Relaxed point defects in Ba6ZrO8 (Fm-3m)

Each is one defect in a periodic cell, named by the atoms that it adds and removes. Nearby atoms may have rearranged, and its site needn't be the most stable one. Unless it was free, the lattice is the bulk crystal's, which may come from another functional.

One interstitial Sr atom (Ba24O32SrZr4, charge +2), relaxed in r2SCAN:
61
Lattice="0 10.7747 0 -10.7747 0 0 0 0 10.7747" pbc="T T T"
O -0.036 10.739 2.111
Ba -2.723 5.353 2.549
Ba -5.422 8.049 2.545
Ba -0.024 8.047 2.617
Ba -2.734 10.752 2.616
O -8.109 2.667 2.664
Ba -5.413 2.704 2.698
O -2.707 2.66 2.658
Ba -0.019 2.664 2.66
Ba -8.077 5.364 2.693
O -8.115 8.069 2.659
O -2.715 8.06 2.658
Ba -8.106 10.759 2.659
O -5.342 5.435 3.005
O -0.025 5.363 3.276
O -5.413 10.747 3.278
Zr -0.317 5.347 5.345
Ba -2.617 8.154 5.334
Zr -5.427 10.448 5.346
Ba -2.722 2.553 5.35
Ba -8.081 2.696 5.361
O -5.343 2.998 5.431
O -0.027 3.277 5.358
O -7.794 5.43 5.426
Sr -5.397 5.389 5.394
O -2.347 5.376 5.373
O -0.051 7.447 5.358
Ba -8.225 8.053 5.35
O -5.399 8.418 5.374
O -7.496 10.745 5.358
O -3.329 10.723 5.356
O -0.05 5.361 7.446
O -5.413 10.725 7.445
Ba -5.422 2.552 8.046
Ba -0.023 2.623 8.042
Ba -8.224 5.352 8.049
O -2.747 8.027 8.024
Ba -8.153 10.753 8.04
O -8.113 2.661 8.066
O -2.715 2.659 8.057
O -8.114 8.059 8.056
Ba -0.034 8.076 8.074
Ba -2.697 10.742 8.07
Ba -2.616 5.337 8.151
Ba -5.437 8.159 8.154
O -5.398 5.378 8.415
O -0.039 10.734 8.567
Zr -5.426 5.348 10.446
O -0.034 2.123 10.731
O -5.41 3.281 10.743
O -7.495 5.364 10.742
O -3.327 5.361 10.719
O -5.412 7.446 10.719
Ba -2.698 8.075 10.74
O -0.039 8.573 10.729
O -8.65 10.739 10.731
O -2.2 10.734 10.726
Zr -0.02 10.755 10.748
Ba -2.731 2.624 10.75
Ba -8.104 2.665 10.755
Ba -8.151 8.046 10.751
